Relaxed structures from a DFT study of GaMe3 adsorbed on α-cristobalite SiO2(101) with 4.9 F per nm²

They can include metastable forms and reference structures, such as a clean host or a free molecule. Learned potentials proposed many of the starting structures, and made any amorphous part.

A slab (C3F8GaH17O56Si32), relaxed in r2SCAN+rVV10 with the first 40 atoms held:
117
Lattice="12.8567 0 0 -2.0524 12.6918 0 0 0 29" pbc="T T F"
H 7.08 2.814 5
H 3.353 5.987 5
H -0.375 9.16 5
H 8.755 12.333 5
H 1.73 0.184 5.474
H 10.859 3.357 5.474
H 7.132 6.53 5.474
H 3.405 9.703 5.474
O 5.86 1.102 6.332
O 2.133 4.275 6.332
O 11.262 7.448 6.332
O 7.535 10.621 6.332
Si 6.589 2.542 6.355
Si 2.862 5.715 6.355
Si -0.866 8.888 6.355
Si 8.264 12.061 6.355
Si 2.254 0.294 6.843
O 9.267 0.518 6.773
Si 11.383 3.467 6.843
O 5.539 3.691 6.773
Si 7.656 6.64 6.843
O 1.812 6.864 6.773
Si 3.929 9.813 6.843
O 10.941 10.037 6.773
O 0 2.816 6.898
O 9.129 5.989 6.898
O 5.402 9.162 6.898
O 1.675 12.335 6.898
Si 5.232 0.017 7.345
O 2.383 1.84 7.29
Si 1.505 3.19 7.345
O 11.512 5.013 7.29
Si 10.634 6.363 7.345
O 7.785 8.186 7.29
Si 6.907 9.536 7.345
O 4.058 11.358 7.29
O 7.806 2.577 7.414
O 4.078 5.75 7.414
O 0.351 8.923 7.414
O 9.48 12.096 7.414
Si 9.104 1.718 7.846
Si 5.376 4.891 7.845
Si 1.649 8.065 7.844
Si 10.778 11.238 7.845
O 10.407 2.673 7.866
O 6.68 5.846 7.866
O 2.953 9.02 7.866
O -0.773 12.191 7.865
O 5.265 0.642 8.835
O 1.538 3.826 8.831
O 10.661 6.989 8.835
O 6.94 10.164 8.834
O 8.898 1.122 9.33
O 5.174 4.296 9.33
O 1.442 7.473 9.328
O 10.578 10.647 9.332
Si 4.715 0.351 10.323
O 0.24 2.086 10.27
Si 0.974 3.526 10.312
O 9.37 5.273 10.322
Si 10.118 6.706 10.328
O 5.662 8.436 10.311
Si 6.392 9.877 10.324
O 1.938 11.596 10.309
O 3.657 1.494 10.74
O -0.083 4.664 10.739
O 9.077 7.863 10.748
O 5.339 11.025 10.741
Si 9.51 1.269 10.82
Si 5.782 4.436 10.822
Si 2.06 7.595 10.817
Si -1.673 10.803 10.824
O 10.981 0.608 10.881
O 7.253 3.779 10.888
O 3.54 6.957 10.861
O -0.2 10.143 10.889
O 9.653 2.821 11.241
O -1.525 12.355 11.241
Si 12.488 0.997 11.29
Si 8.761 4.156 11.31
O 5.927 5.987 11.251
Si 5.042 7.327 11.301
O 2.186 9.146 11.264
Si 1.313 10.49 11.295
O 5.926 0.391 11.387
O 2.184 3.549 11.38
O 11.34 6.739 11.379
O 7.603 9.917 11.388
O 8.531 0.488 11.831
Si 3.493 2.708 11.793
O 4.793 3.654 11.823
Si -0.225 5.876 11.802
O 1.103 6.78 11.815
Si 8.91 9.073 11.805
O 10.205 10.024 11.832
Si 5.179 12.235 11.8
F 12.524 1.615 12.734
F 8.792 4.723 12.776
F 5.06 7.904 12.763
F 1.367 11.092 12.761
F 3.29 2.125 13.233
F -0.436 5.287 13.237
F 8.707 8.495 13.246
F 4.969 11.652 13.238
H -0.664 8.697 13.277
H 10.857 11.589 14.128
H 0.674 8.022 14.238
H 1.361 0.087 14.282
C -0.207 8.666 14.269
C -1.142 11.891 14.731
H -0.939 8.192 14.931
Ga 0.197 10.473 14.941
H 2.691 10.302 15.474
H -1.517 12.196 15.712
C 1.84 10.786 15.957
H 2.061 11.848 16.069
H 1.752 10.356 16.958

A slab (C3F8GaH17O56Si32), relaxed in r2SCAN+rVV10 with the first 40 atoms held:
117
Lattice="12.8567 0 0 -2.0524 12.6918 0 0 0 29" pbc="T T F"
H 7.08 2.814 5
H 3.353 5.987 5
H -0.375 9.16 5
H 8.755 12.333 5
H 1.73 0.184 5.474
H 10.859 3.357 5.474
H 7.132 6.53 5.474
H 3.405 9.703 5.474
O 5.86 1.102 6.332
O 2.133 4.275 6.332
O 11.262 7.448 6.332
O 7.535 10.621 6.332
Si 6.589 2.542 6.355
Si 2.862 5.715 6.355
Si -0.866 8.888 6.355
Si 8.264 12.061 6.355
Si 2.254 0.294 6.843
O 9.267 0.518 6.773
Si 11.383 3.467 6.843
O 5.539 3.691 6.773
Si 7.656 6.64 6.843
O 1.812 6.864 6.773
Si 3.929 9.813 6.843
O 10.941 10.037 6.773
O 0 2.816 6.898
O 9.129 5.989 6.898
O 5.402 9.162 6.898
O 1.675 12.335 6.898
Si 5.232 0.017 7.345
O 2.383 1.84 7.29
Si 1.505 3.19 7.345
O 11.512 5.013 7.29
Si 10.634 6.363 7.345
O 7.785 8.186 7.29
Si 6.907 9.536 7.345
O 4.058 11.358 7.29
O 7.806 2.577 7.414
O 4.078 5.75 7.414
O 0.351 8.923 7.414
O 9.48 12.096 7.414
Si 9.104 1.718 7.845
Si 5.376 4.892 7.844
Si 1.649 8.065 7.845
Si 10.778 11.237 7.846
O 10.407 2.673 7.866
O 6.68 5.847 7.866
O 2.954 9.018 7.865
O -0.775 12.192 7.865
O 5.266 0.653 8.831
O 1.533 3.816 8.835
O 10.667 6.991 8.834
O 6.939 10.161 8.835
O 8.902 1.122 9.33
O 5.17 4.3 9.329
O 1.449 7.474 9.332
O 10.573 10.641 9.33
Si 4.703 0.353 10.313
O 0.243 2.099 10.321
Si 0.99 3.532 10.328
O 9.391 5.263 10.312
Si 10.121 6.704 10.324
O 5.668 8.423 10.312
Si 6.392 9.871 10.323
O 1.919 11.604 10.272
O 3.646 1.491 10.74
O -0.052 4.688 10.749
O 9.068 7.852 10.743
O 5.334 11.012 10.742
Si 9.511 1.263 10.822
Si 5.788 4.422 10.817
Si 2.056 7.629 10.823
Si -1.67 10.787 10.82
O 10.983 0.606 10.886
O 7.268 3.784 10.861
O 3.529 6.97 10.885
O -0.199 10.127 10.879
O 2.203 9.18 11.242
O -1.527 12.339 11.242
Si 12.49 0.983 11.309
O 9.656 2.813 11.25
Si 8.771 4.154 11.301
O 5.914 5.972 11.264
Si 5.041 7.316 11.295
Si 1.308 10.514 11.291
O 5.915 0.378 11.379
O 2.212 3.566 11.379
O 11.333 6.744 11.387
O 7.603 9.912 11.386
O 8.524 0.48 11.824
Si 3.504 2.702 11.803
O 4.832 3.607 11.815
Si -0.218 5.899 11.805
O 1.078 6.849 11.832
Si 8.908 9.062 11.8
O 10.209 10.006 11.831
Si 5.17 12.228 11.794
F 1.342 11.13 12.735
F 12.521 1.55 12.774
F 8.789 4.729 12.764
F 5.09 7.916 12.761
F 3.292 2.115 13.237
F -0.422 5.323 13.246
F 8.697 8.481 13.239
F 4.966 11.645 13.234
H 3.079 5.524 13.266
H 1.722 8.405 14.133
H 4.388 4.835 14.256
C 3.514 5.488 14.268
H 3.028 9.599 14.288
C 2.579 8.71 14.736
H 2.761 5.024 14.913
Ga 3.921 7.294 14.943
H 6.406 7.079 15.517
H 2.203 9.013 15.717
C 5.563 7.614 15.957
H 5.811 8.675 16.007
H 5.451 7.252 16.983

A slab (C3F8GaH17O56Si32), relaxed in r2SCAN+rVV10 with the first 40 atoms held:
117
Lattice="12.8567 0 0 -2.0524 12.6918 0 0 0 29" pbc="T T F"
H 7.08 2.814 5
H 3.353 5.987 5
H -0.375 9.16 5
H 8.755 12.333 5
H 1.73 0.184 5.474
H 10.859 3.357 5.474
H 7.132 6.53 5.474
H 3.405 9.703 5.474
O 5.86 1.102 6.332
O 2.133 4.275 6.332
O 11.262 7.448 6.332
O 7.535 10.621 6.332
Si 6.589 2.542 6.355
Si 2.862 5.715 6.355
Si -0.866 8.888 6.355
Si 8.264 12.061 6.355
Si 2.254 0.294 6.843
O 9.267 0.518 6.773
Si 11.383 3.467 6.843
O 5.539 3.691 6.773
Si 7.656 6.64 6.843
O 1.812 6.864 6.773
Si 3.929 9.813 6.843
O 10.941 10.037 6.773
O 0 2.816 6.898
O 9.129 5.989 6.898
O 5.402 9.162 6.898
O 1.675 12.335 6.898
Si 5.232 0.017 7.345
O 2.383 1.84 7.29
Si 1.505 3.19 7.345
O 11.512 5.013 7.29
Si 10.634 6.363 7.345
O 7.785 8.186 7.29
Si 6.907 9.536 7.345
O 4.058 11.358 7.29
O 7.806 2.577 7.414
O 4.078 5.75 7.414
O 0.351 8.923 7.414
O 9.48 12.096 7.414
Si 9.106 1.721 7.84
Si 5.376 4.891 7.846
Si 1.649 8.064 7.845
Si 10.778 11.237 7.847
O 10.409 2.675 7.865
O 6.68 5.846 7.865
O 2.953 9.019 7.866
O -0.774 12.192 7.865
O 5.265 0.639 8.838
O 1.533 3.812 8.836
O 10.664 6.992 8.833
O 6.933 10.164 8.835
O 8.905 1.127 9.322
O 5.177 4.297 9.332
O 1.447 7.468 9.329
O 10.576 10.646 9.332
Si 4.694 0.354 10.319
O 0.244 2.095 10.325
Si 0.98 3.534 10.326
O 9.364 5.27 10.3
Si 10.103 6.707 10.319
O 5.637 8.43 10.296
Si 6.376 9.866 10.319
O 1.893 11.615 10.296
O 3.656 1.516 10.733
O -0.066 4.69 10.736
O 9.056 7.861 10.731
O 5.317 11.01 10.742
Si 9.514 1.28 10.811
Si 5.784 4.441 10.825
Si 2.05 7.617 10.822
Si -1.681 10.787 10.829
O 10.981 0.615 10.887
O 7.255 3.784 10.895
O 3.52 6.955 10.895
O -0.21 10.124 10.899
O 9.655 2.828 11.242
O 2.196 9.172 11.236
Si 12.487 0.985 11.319
Si 8.763 4.165 11.308
O 5.92 5.993 11.251
Si 5.03 7.33 11.304
Si 1.299 10.504 11.302
O -1.534 12.338 11.254
O 5.896 0.369 11.399
O 2.195 3.574 11.387
O 11.313 6.74 11.385
O 7.581 9.903 11.389
O 8.515 0.491 11.791
Si 3.497 2.721 11.797
O 4.802 3.659 11.832
Si -0.235 5.897 11.797
O 1.063 6.846 11.83
Si 8.892 9.062 11.802
O 10.192 10.005 11.83
Si 5.171 12.238 11.776
F 12.519 1.561 12.781
F 8.813 4.757 12.762
F 5.074 7.922 12.76
F 1.354 11.086 12.761
F 3.292 2.13 13.233
F -0.436 5.31 13.234
F 8.688 8.455 13.23
F 5.018 11.673 13.243
H 8.233 11.919 13.341
H 7.241 1.825 14.131
H 8.96 2.257 14.112
C 8.189 11.787 14.425
C 8.175 1.777 14.7
H 8.26 10.723 14.653
H 9.071 12.282 14.84
Ga 6.558 12.606 15.166
H 8.016 2.372 15.602
H 5.41 10.588 16.241
C 5.484 11.648 16.49
H 4.478 12.06 16.577
H 5.957 11.717 17.474

A slab (C3F8GaH17O56Si32), relaxed in r2SCAN+rVV10 with the first 40 atoms held:
117
Lattice="12.8567 0 0 -2.0524 12.6918 0 0 0 29" pbc="T T F"
H 7.08 2.814 5
H 3.353 5.987 5
H -0.375 9.16 5
H 8.755 12.333 5
H 1.73 0.184 5.474
H 10.859 3.357 5.474
H 7.132 6.53 5.474
H 3.405 9.703 5.474
O 5.86 1.102 6.332
O 2.133 4.275 6.332
O 11.262 7.448 6.332
O 7.535 10.621 6.332
Si 6.589 2.542 6.355
Si 2.862 5.715 6.355
Si -0.866 8.888 6.355
Si 8.264 12.061 6.355
Si 2.254 0.294 6.843
O 9.267 0.518 6.773
Si 11.383 3.467 6.843
O 5.539 3.691 6.773
Si 7.656 6.64 6.843
O 1.812 6.864 6.773
Si 3.929 9.813 6.843
O 10.941 10.037 6.773
O 0 2.816 6.898
O 9.129 5.989 6.898
O 5.402 9.162 6.898
O 1.675 12.335 6.898
Si 5.232 0.017 7.345
O 2.383 1.84 7.29
Si 1.505 3.19 7.345
O 11.512 5.013 7.29
Si 10.634 6.363 7.345
O 7.785 8.186 7.29
Si 6.907 9.536 7.345
O 4.058 11.358 7.29
O 7.806 2.577 7.414
O 4.078 5.75 7.414
O 0.351 8.923 7.414
O 9.48 12.096 7.414
Si 9.104 1.718 7.844
Si 5.377 4.891 7.847
Si 1.649 8.065 7.843
Si 10.778 11.237 7.845
O 10.408 2.673 7.866
O 6.679 5.849 7.865
O 2.954 9.018 7.866
O -0.774 12.192 7.865
O 5.261 0.645 8.834
O 1.532 3.818 8.834
O 10.668 6.998 8.831
O 6.938 10.164 8.834
O 8.899 1.117 9.326
O 5.19 4.296 9.334
O 1.437 7.474 9.326
O 10.577 10.643 9.33
Si 4.701 0.376 10.323
O 0.228 2.11 10.316
Si 0.974 3.544 10.323
O 9.349 5.283 10.283
Si 10.099 6.715 10.313
O 5.618 8.468 10.314
Si 6.376 9.897 10.321
O 1.902 11.634 10.318
O 3.66 1.536 10.732
O -0.067 4.705 10.732
O 9.055 7.875 10.722
O 5.338 11.061 10.726
Si 9.51 1.278 10.815
Si 5.785 4.454 10.832
Si 2.037 7.632 10.818
Si -1.676 10.797 10.822
O 10.977 0.61 10.889
O 7.257 3.803 10.93
O 3.507 6.965 10.881
O -0.205 10.136 10.898
O 9.663 2.834 11.211
O 5.914 6.015 11.232
O 2.2 9.184 11.232
O -1.531 12.351 11.237
Si 12.484 0.993 11.307
Si 8.778 4.173 11.302
Si 5.014 7.34 11.286
Si 1.303 10.517 11.31
O 5.914 0.412 11.388
O 2.186 3.579 11.385
O 11.298 6.739 11.39
O 7.583 9.921 11.389
O 8.521 0.518 11.832
Si 3.493 2.737 11.801
O 4.794 3.68 11.833
Si -0.242 5.906 11.799
O 1.041 6.875 11.824
Si 8.894 9.075 11.791
O 10.192 10.023 11.829
Si 5.171 12.261 11.795
F 12.519 1.559 12.772
F 8.884 4.749 12.758
F 5.049 7.919 12.761
F 1.346 11.08 12.777
F 3.291 2.14 13.234
F -0.439 5.318 13.235
H 3.158 5.513 13.236
F 8.689 8.481 13.226
F 4.97 11.662 13.228
H 6.325 4.767 14.129
H 7.165 6.325 14.241
C 3.083 5.741 14.303
H 2.178 6.329 14.46
C 6.425 5.68 14.718
H 2.957 4.781 14.814
Ga 4.72 6.621 14.955
H 3.895 8.982 15.49
H 6.839 5.4 15.691
C 4.618 8.304 15.947
H 5.584 8.808 16
H 4.282 8.119 16.971
